Relaxed structures from a DFT study of the reaction C2H4(g) → C2H4* (addition to dangling bonds; one C atom bonds to the bare site) at a bare C atom at a step's edge on otherwise H-covered 4H-SiC(0001) with bilayer steps

They can include metastable forms and reference structures, such as a clean host or a free molecule. Learned potentials proposed many of the starting structures, and made any amorphous part.

A slab (C82H67Si80, net moment 1 μB), relaxed in r2SCAN+rVV10 with the first 96 atoms held:
229
Lattice="12.2996 0 0 0 21.3035 0 0 0 22.5" pbc="T T F"
H 0 1.775 6
H 3.075 1.775 6
H 6.15 1.775 6
H 9.225 1.775 6
H 1.537 4.438 6
H 4.612 4.438 6
H 7.687 4.438 6
H 10.762 4.438 6
H 0 7.101 6
H 3.075 7.101 6
H 6.15 7.101 6
H 9.225 7.101 6
H 1.537 9.764 6
H 4.612 9.764 6
H 7.687 9.764 6
H 10.762 9.764 6
H 0 12.427 6
H 3.075 12.427 6
H 6.15 12.427 6
H 9.225 12.427 6
H 1.537 15.09 6
H 4.612 15.09 6
H 7.687 15.09 6
H 10.762 15.09 6
H 0 17.753 6
H 3.075 17.753 6
H 6.15 17.753 6
H 9.225 17.753 6
H 1.537 20.416 6
H 4.612 20.416 6
H 7.687 20.416 6
H 10.762 20.416 6
C 0 1.775 7.08
C 3.075 1.775 7.08
C 6.15 1.775 7.08
C 9.225 1.775 7.08
C 1.537 4.438 7.08
C 4.612 4.438 7.08
C 7.687 4.438 7.08
C 10.762 4.438 7.08
C 0 7.101 7.08
C 3.075 7.101 7.08
C 6.15 7.101 7.08
C 9.225 7.101 7.08
C 1.537 9.764 7.08
C 4.612 9.764 7.08
C 7.687 9.764 7.08
C 10.762 9.764 7.08
C 0 12.427 7.08
C 3.075 12.427 7.08
C 6.15 12.427 7.08
C 9.225 12.427 7.08
C 1.537 15.09 7.08
C 4.612 15.09 7.08
C 7.687 15.09 7.08
C 10.762 15.09 7.08
C 0 17.753 7.08
C 3.075 17.753 7.08
C 6.15 17.753 7.08
C 9.225 17.753 7.08
C 1.537 20.416 7.08
C 4.612 20.416 7.08
C 7.687 20.416 7.08
C 10.762 20.416 7.08
Si 0 0 7.707
Si 3.075 0 7.707
Si 6.15 0 7.707
Si 9.225 0 7.707
Si 1.537 2.663 7.707
Si 4.612 2.663 7.707
Si 7.687 2.663 7.707
Si 10.762 2.663 7.707
Si 0 5.326 7.707
Si 3.075 5.326 7.707
Si 6.15 5.326 7.707
Si 9.225 5.326 7.707
Si 1.537 7.989 7.707
Si 4.612 7.989 7.707
Si 7.687 7.989 7.707
Si 10.762 7.989 7.707
Si 0 10.652 7.707
Si 3.075 10.652 7.707
Si 6.15 10.652 7.707
Si 9.225 10.652 7.707
Si 1.537 13.315 7.707
Si 4.612 13.315 7.707
Si 7.687 13.315 7.707
Si 10.762 13.315 7.707
Si 0 15.978 7.707
Si 3.075 15.978 7.707
Si 6.15 15.978 7.707
Si 9.225 15.978 7.707
Si 1.537 18.641 7.707
Si 4.612 18.641 7.707
Si 7.687 18.641 7.707
Si 10.762 18.641 7.707
C 0 0.006 9.546
C 3.075 0.007 9.546
C 6.15 0.007 9.546
C 9.225 0.006 9.546
C 1.537 2.65 9.578
C 7.687 2.65 9.578
C 10.762 2.65 9.578
C 4.613 2.65 9.579
C 0 5.298 9.601
C 3.075 5.297 9.602
C 6.15 5.298 9.603
C 9.225 5.298 9.601
C 1.537 7.969 9.603
C 4.612 7.963 9.599
C 7.687 7.969 9.604
C 10.762 7.969 9.603
C 0.001 10.645 9.609
C 3.073 10.646 9.606
C 6.152 10.646 9.607
C 9.225 10.645 9.609
C 1.538 13.321 9.595
C 4.613 13.32 9.595
C 7.687 13.32 9.596
C 10.762 13.321 9.596
C 0 15.994 9.6
C 3.075 15.994 9.601
C 6.15 15.994 9.6
C 9.225 15.994 9.6
C 1.538 18.677 9.65
C 4.612 18.677 9.65
C 7.687 18.677 9.649
C 10.762 18.677 9.649
Si 0 1.757 10.172
Si 3.075 1.757 10.172
Si 6.15 1.757 10.172
Si 9.225 1.757 10.172
Si 1.537 4.401 10.23
Si 4.612 4.402 10.231
Si 7.688 4.401 10.23
Si 10.762 4.401 10.23
Si 0 7.067 10.235
Si 3.074 7.067 10.237
Si 6.151 7.068 10.238
Si 9.225 7.067 10.234
Si 1.538 9.744 10.246
Si 7.687 9.745 10.245
Si 10.762 9.745 10.244
Si 4.611 9.753 10.233
Si 0.001 12.429 10.206
Si 3.076 12.428 10.209
Si 6.149 12.428 10.208
Si 9.225 12.429 10.206
Si 1.538 15.099 10.213
Si 4.612 15.099 10.214
Si 7.687 15.1 10.214
Si 10.762 15.1 10.214
Si 0 17.772 10.245
Si 3.075 17.772 10.245
Si 6.15 17.772 10.245
Si 9.225 17.772 10.245
Si 1.538 20.497 10.257
Si 4.612 20.497 10.258
Si 7.687 20.497 10.257
Si 10.762 20.497 10.257
H 0.002 12.464 11.699
H 3.078 12.454 11.697
H 6.147 12.451 11.7
H 9.226 12.463 11.698
H 1.538 15.09 11.704
H 4.612 15.089 11.705
H 7.687 15.093 11.705
H 10.762 15.092 11.704
H 0 17.735 11.736
H 3.075 17.735 11.736
H 6.15 17.735 11.736
H 9.225 17.735 11.736
C 0 1.587 12.048
C 3.075 1.589 12.048
C 6.15 1.589 12.048
C 9.225 1.587 12.048
C 1.536 4.293 12.117
C 4.612 4.297 12.119
C 7.689 4.293 12.118
C 10.762 4.295 12.118
C -0.001 6.994 12.122
C 3.069 6.989 12.124
C 6.156 6.989 12.128
C 9.226 6.994 12.122
C 4.612 9.5 12.062
C 1.533 9.642 12.121
C 7.692 9.643 12.122
C 10.762 9.638 12.119
Si 1.538 0.52 12.347
Si 4.612 0.521 12.347
Si 7.687 0.52 12.347
Si 10.762 0.519 12.347
H 1.539 10.656 12.545
H 7.698 10.659 12.542
H 10.762 10.653 12.541
Si -0.001 3.363 12.719
Si 3.075 3.365 12.72
Si 6.15 3.365 12.72
Si 9.226 3.363 12.719
Si 1.533 6.084 12.737
Si 4.611 6.09 12.738
Si 7.693 6.083 12.738
Si 10.763 6.087 12.735
Si -0.001 8.772 12.751
Si 3.064 8.781 12.764
Si 6.16 8.781 12.76
Si 9.227 8.771 12.751
H 1.538 21.203 13.698
H 4.612 21.204 13.699
H 7.687 21.203 13.699
H 10.762 21.202 13.698
H 4.696 12.364 13.798
H 2.297 12.813 14.118
H -0.001 3.351 14.21
H 3.074 3.352 14.21
H 6.151 3.352 14.21
H 9.226 3.35 14.21
H 1.531 6.091 14.228
H 4.61 6.096 14.229
H 7.697 6.089 14.23
H 10.762 6.094 14.226
H 6.145 8.79 14.25
H 9.227 8.773 14.241
H 12.298 8.775 14.242
H 3.077 8.756 14.252
C 4.092 11.768 14.474
C 2.799 12.009 14.645
H 4.596 10.971 15.007
H 2.196 11.416 15.323

A slab (C82H67Si80, net moment 1 μB), relaxed in r2SCAN+rVV10 with the first 96 atoms held:
229
Lattice="12.2996 0 0 0 21.3035 0 0 0 22.5" pbc="T T F"
H 0 1.775 6
H 3.075 1.775 6
H 6.15 1.775 6
H 9.225 1.775 6
H 1.537 4.438 6
H 4.612 4.438 6
H 7.687 4.438 6
H 10.762 4.438 6
H 0 7.101 6
H 3.075 7.101 6
H 6.15 7.101 6
H 9.225 7.101 6
H 1.537 9.764 6
H 4.612 9.764 6
H 7.687 9.764 6
H 10.762 9.764 6
H 0 12.427 6
H 3.075 12.427 6
H 6.15 12.427 6
H 9.225 12.427 6
H 1.537 15.09 6
H 4.612 15.09 6
H 7.687 15.09 6
H 10.762 15.09 6
H 0 17.753 6
H 3.075 17.753 6
H 6.15 17.753 6
H 9.225 17.753 6
H 1.537 20.416 6
H 4.612 20.416 6
H 7.687 20.416 6
H 10.762 20.416 6
C 0 1.775 7.08
C 3.075 1.775 7.08
C 6.15 1.775 7.08
C 9.225 1.775 7.08
C 1.537 4.438 7.08
C 4.612 4.438 7.08
C 7.687 4.438 7.08
C 10.762 4.438 7.08
C 0 7.101 7.08
C 3.075 7.101 7.08
C 6.15 7.101 7.08
C 9.225 7.101 7.08
C 1.537 9.764 7.08
C 4.612 9.764 7.08
C 7.687 9.764 7.08
C 10.762 9.764 7.08
C 0 12.427 7.08
C 3.075 12.427 7.08
C 6.15 12.427 7.08
C 9.225 12.427 7.08
C 1.537 15.09 7.08
C 4.612 15.09 7.08
C 7.687 15.09 7.08
C 10.762 15.09 7.08
C 0 17.753 7.08
C 3.075 17.753 7.08
C 6.15 17.753 7.08
C 9.225 17.753 7.08
C 1.537 20.416 7.08
C 4.612 20.416 7.08
C 7.687 20.416 7.08
C 10.762 20.416 7.08
Si 0 0 7.707
Si 3.075 0 7.707
Si 6.15 0 7.707
Si 9.225 0 7.707
Si 1.537 2.663 7.707
Si 4.612 2.663 7.707
Si 7.687 2.663 7.707
Si 10.762 2.663 7.707
Si 0 5.326 7.707
Si 3.075 5.326 7.707
Si 6.15 5.326 7.707
Si 9.225 5.326 7.707
Si 1.537 7.989 7.707
Si 4.612 7.989 7.707
Si 7.687 7.989 7.707
Si 10.762 7.989 7.707
Si 0 10.652 7.707
Si 3.075 10.652 7.707
Si 6.15 10.652 7.707
Si 9.225 10.652 7.707
Si 1.537 13.315 7.707
Si 4.612 13.315 7.707
Si 7.687 13.315 7.707
Si 10.762 13.315 7.707
Si 0 15.978 7.707
Si 3.075 15.978 7.707
Si 6.15 15.978 7.707
Si 9.225 15.978 7.707
Si 1.537 18.641 7.707
Si 4.612 18.641 7.707
Si 7.687 18.641 7.707
Si 10.762 18.641 7.707
C 0 0.006 9.546
C 3.075 0.007 9.546
C 6.15 0.007 9.546
C 9.225 0.006 9.546
C 1.537 2.65 9.578
C 7.687 2.65 9.578
C 10.762 2.65 9.578
C 4.612 2.65 9.579
C 0 5.298 9.601
C 3.075 5.297 9.601
C 6.15 5.298 9.603
C 9.225 5.298 9.601
C 1.537 7.97 9.604
C 4.612 7.962 9.598
C 7.687 7.969 9.604
C 10.762 7.969 9.603
C 0.001 10.645 9.609
C 3.073 10.646 9.606
C 6.152 10.645 9.606
C 9.225 10.645 9.609
C 1.538 13.32 9.595
C 4.612 13.32 9.596
C 7.687 13.321 9.596
C 10.762 13.321 9.595
C 0 15.994 9.6
C 3.075 15.994 9.6
C 6.15 15.994 9.6
C 9.225 15.994 9.6
C 1.538 18.677 9.649
C 4.612 18.677 9.65
C 7.687 18.677 9.649
C 10.762 18.677 9.649
Si 0 1.756 10.172
Si 3.075 1.757 10.172
Si 6.15 1.757 10.172
Si 9.225 1.757 10.172
Si 1.537 4.401 10.23
Si 4.612 4.402 10.231
Si 7.688 4.401 10.23
Si 10.762 4.401 10.23
Si 0 7.067 10.235
Si 3.073 7.067 10.236
Si 6.151 7.068 10.238
Si 9.225 7.067 10.234
Si 1.538 9.746 10.247
Si 7.687 9.745 10.245
Si 10.763 9.745 10.244
Si 4.611 9.753 10.231
Si 0 12.429 10.206
Si 3.075 12.427 10.209
Si 6.149 12.428 10.208
Si 9.225 12.429 10.206
Si 1.538 15.1 10.214
Si 4.612 15.099 10.214
Si 7.687 15.1 10.214
Si 10.762 15.1 10.214
Si 0 17.772 10.245
Si 3.075 17.771 10.245
Si 6.15 17.771 10.245
Si 9.225 17.771 10.244
Si 1.538 20.497 10.257
Si 4.612 20.497 10.257
Si 7.687 20.497 10.257
Si 10.762 20.496 10.257
H 0 12.464 11.698
H 3.072 12.45 11.698
H 6.151 12.452 11.699
H 9.225 12.463 11.698
H 1.539 15.091 11.704
H 4.612 15.091 11.705
H 7.687 15.093 11.705
H 10.762 15.092 11.704
H 0 17.736 11.736
H 3.075 17.735 11.736
H 6.15 17.736 11.736
H 9.225 17.735 11.736
C 0 1.587 12.048
C 3.075 1.589 12.048
C 6.15 1.589 12.048
C 9.225 1.587 12.048
C 1.536 4.292 12.117
C 4.613 4.297 12.119
C 7.689 4.293 12.118
C 10.762 4.294 12.117
C -0.001 6.994 12.122
C 3.069 6.988 12.123
C 6.156 6.989 12.128
C 9.226 6.993 12.122
C 4.612 9.499 12.061
C 1.534 9.643 12.124
C 7.692 9.643 12.122
C 10.762 9.638 12.12
Si 1.538 0.52 12.347
Si 4.612 0.52 12.347
Si 7.687 0.52 12.347
Si 10.762 0.519 12.347
H 7.699 10.658 12.543
H 10.762 10.652 12.542
H 1.537 10.657 12.55
Si -0.001 3.363 12.719
Si 3.075 3.365 12.72
Si 6.15 3.365 12.72
Si 9.226 3.363 12.719
Si 1.533 6.083 12.737
Si 4.611 6.089 12.738
Si 7.694 6.083 12.739
Si 10.763 6.087 12.735
Si -0.001 8.772 12.752
Si 3.063 8.777 12.764
Si 6.161 8.78 12.76
Si 9.227 8.771 12.751
H 4.775 11.941 13.599
H 1.538 21.203 13.698
H 4.612 21.203 13.698
H 7.687 21.203 13.699
H 10.762 21.202 13.698
H -0.001 3.35 14.21
H 3.074 3.352 14.21
H 6.151 3.352 14.21
H 9.226 3.35 14.21
H 1.532 6.09 14.228
H 4.609 6.096 14.229
H 7.697 6.089 14.23
H 10.762 6.094 14.226
H 9.226 8.772 14.242
H 12.297 8.772 14.243
H 3.548 13.157 14.244
H 3.076 8.755 14.25
H 6.144 8.792 14.25
C 4.084 12.226 14.386
C 3.908 11.47 15.461
H 4.449 10.541 15.596
H 3.219 11.752 16.248

A slab (C82H67Si80, net moment 1 μB), relaxed in r2SCAN+rVV10 with the first 96 atoms held:
229
Lattice="12.2996 0 0 0 21.3035 0 0 0 22.5" pbc="T T F"
H 0 1.775 6
H 3.075 1.775 6
H 6.15 1.775 6
H 9.225 1.775 6
H 1.537 4.438 6
H 4.612 4.438 6
H 7.687 4.438 6
H 10.762 4.438 6
H 0 7.101 6
H 3.075 7.101 6
H 6.15 7.101 6
H 9.225 7.101 6
H 1.537 9.764 6
H 4.612 9.764 6
H 7.687 9.764 6
H 10.762 9.764 6
H 0 12.427 6
H 3.075 12.427 6
H 6.15 12.427 6
H 9.225 12.427 6
H 1.537 15.09 6
H 4.612 15.09 6
H 7.687 15.09 6
H 10.762 15.09 6
H 0 17.753 6
H 3.075 17.753 6
H 6.15 17.753 6
H 9.225 17.753 6
H 1.537 20.416 6
H 4.612 20.416 6
H 7.687 20.416 6
H 10.762 20.416 6
C 0 1.775 7.08
C 3.075 1.775 7.08
C 6.15 1.775 7.08
C 9.225 1.775 7.08
C 1.537 4.438 7.08
C 4.612 4.438 7.08
C 7.687 4.438 7.08
C 10.762 4.438 7.08
C 0 7.101 7.08
C 3.075 7.101 7.08
C 6.15 7.101 7.08
C 9.225 7.101 7.08
C 1.537 9.764 7.08
C 4.612 9.764 7.08
C 7.687 9.764 7.08
C 10.762 9.764 7.08
C 0 12.427 7.08
C 3.075 12.427 7.08
C 6.15 12.427 7.08
C 9.225 12.427 7.08
C 1.537 15.09 7.08
C 4.612 15.09 7.08
C 7.687 15.09 7.08
C 10.762 15.09 7.08
C 0 17.753 7.08
C 3.075 17.753 7.08
C 6.15 17.753 7.08
C 9.225 17.753 7.08
C 1.537 20.416 7.08
C 4.612 20.416 7.08
C 7.687 20.416 7.08
C 10.762 20.416 7.08
Si 0 0 7.707
Si 3.075 0 7.707
Si 6.15 0 7.707
Si 9.225 0 7.707
Si 1.537 2.663 7.707
Si 4.612 2.663 7.707
Si 7.687 2.663 7.707
Si 10.762 2.663 7.707
Si 0 5.326 7.707
Si 3.075 5.326 7.707
Si 6.15 5.326 7.707
Si 9.225 5.326 7.707
Si 1.537 7.989 7.707
Si 4.612 7.989 7.707
Si 7.687 7.989 7.707
Si 10.762 7.989 7.707
Si 0 10.652 7.707
Si 3.075 10.652 7.707
Si 6.15 10.652 7.707
Si 9.225 10.652 7.707
Si 1.537 13.315 7.707
Si 4.612 13.315 7.707
Si 7.687 13.315 7.707
Si 10.762 13.315 7.707
Si 0 15.978 7.707
Si 3.075 15.978 7.707
Si 6.15 15.978 7.707
Si 9.225 15.978 7.707
Si 1.537 18.641 7.707
Si 4.612 18.641 7.707
Si 7.687 18.641 7.707
Si 10.762 18.641 7.707
C 0 0.006 9.546
C 3.075 0.007 9.546
C 6.15 0.007 9.546
C 9.225 0.006 9.546
C 1.537 2.65 9.578
C 7.687 2.65 9.578
C 10.762 2.65 9.578
C 4.612 2.65 9.579
C 0 5.298 9.601
C 3.075 5.298 9.602
C 6.15 5.298 9.602
C 9.225 5.298 9.601
C 1.537 7.969 9.604
C 4.612 7.963 9.598
C 7.687 7.97 9.604
C 10.762 7.969 9.603
C 0.001 10.645 9.609
C 3.073 10.646 9.606
C 6.152 10.645 9.607
C 9.224 10.645 9.609
C 1.538 13.32 9.595
C 4.613 13.32 9.596
C 7.687 13.321 9.595
C 10.762 13.321 9.595
C 0 15.994 9.6
C 3.075 15.994 9.6
C 6.15 15.994 9.6
C 9.225 15.994 9.6
C 1.538 18.677 9.649
C 4.612 18.677 9.65
C 7.687 18.677 9.65
C 10.762 18.677 9.649
Si 0 1.756 10.172
Si 3.075 1.757 10.172
Si 6.15 1.757 10.172
Si 9.225 1.757 10.172
Si 1.537 4.401 10.23
Si 4.612 4.402 10.231
Si 7.687 4.401 10.23
Si 10.762 4.401 10.23
Si 0 7.067 10.234
Si 3.074 7.067 10.237
Si 6.151 7.067 10.237
Si 9.225 7.067 10.234
Si 1.538 9.745 10.246
Si 7.687 9.745 10.246
Si 10.762 9.745 10.244
Si 4.612 9.753 10.233
Si 0 12.429 10.206
Si 3.076 12.428 10.207
Si 6.149 12.428 10.207
Si 9.225 12.429 10.206
Si 1.538 15.1 10.214
Si 4.612 15.1 10.214
Si 7.687 15.1 10.214
Si 10.762 15.101 10.214
Si 0 17.772 10.244
Si 3.075 17.772 10.245
Si 6.15 17.772 10.245
Si 9.225 17.772 10.245
Si 1.538 20.497 10.257
Si 4.612 20.497 10.257
Si 7.687 20.497 10.257
Si 10.762 20.497 10.257
H 0 12.463 11.698
H 3.077 12.453 11.698
H 6.151 12.453 11.698
H 9.225 12.463 11.698
H 1.538 15.091 11.704
H 4.612 15.09 11.705
H 7.687 15.092 11.704
H 10.762 15.092 11.704
H 0 17.735 11.736
H 3.075 17.735 11.736
H 6.15 17.735 11.736
H 9.225 17.735 11.736
C 0 1.588 12.048
C 3.075 1.589 12.048
C 6.15 1.589 12.048
C 9.225 1.588 12.048
C 1.536 4.293 12.117
C 4.612 4.296 12.119
C 7.689 4.293 12.118
C 10.762 4.295 12.118
C -0.001 6.994 12.122
C 3.069 6.989 12.125
C 6.156 6.989 12.126
C 9.226 6.994 12.122
C 4.612 9.5 12.063
C 1.534 9.643 12.123
C 7.691 9.643 12.123
C 10.762 9.638 12.119
Si 1.538 0.52 12.347
Si 4.612 0.52 12.347
Si 7.687 0.52 12.347
Si 10.762 0.519 12.347
H 1.529 10.659 12.543
H 7.697 10.659 12.543
H 10.762 10.653 12.541
Si -0.001 3.363 12.719
Si 3.075 3.365 12.72
Si 6.15 3.365 12.72
Si 9.226 3.363 12.719
Si 1.533 6.083 12.737
Si 4.612 6.09 12.737
Si 7.692 6.083 12.738
Si 10.762 6.087 12.735
Si 3.065 8.778 12.765
Si 6.159 8.779 12.764
Si 9.226 8.771 12.751
Si 12.298 8.771 12.751
H 1.538 21.203 13.698
H 4.612 21.204 13.698
H 7.687 21.204 13.699
H 10.762 21.203 13.698
H 5.393 12.228 13.927
H 3.555 12.239 14.032
H -0.001 3.351 14.21
H 3.074 3.352 14.21
H 6.151 3.353 14.21
H 9.226 3.351 14.21
H 1.53 6.09 14.228
H 4.612 6.096 14.229
H 7.695 6.09 14.229
H 10.762 6.095 14.226
H 9.227 8.774 14.242
H 12.297 8.774 14.242
H 3.073 8.767 14.252
H 6.15 8.774 14.252
C 4.5 11.934 14.467
C 4.56 11.253 15.603
H 5.506 10.954 16.039
H 3.664 10.966 16.141
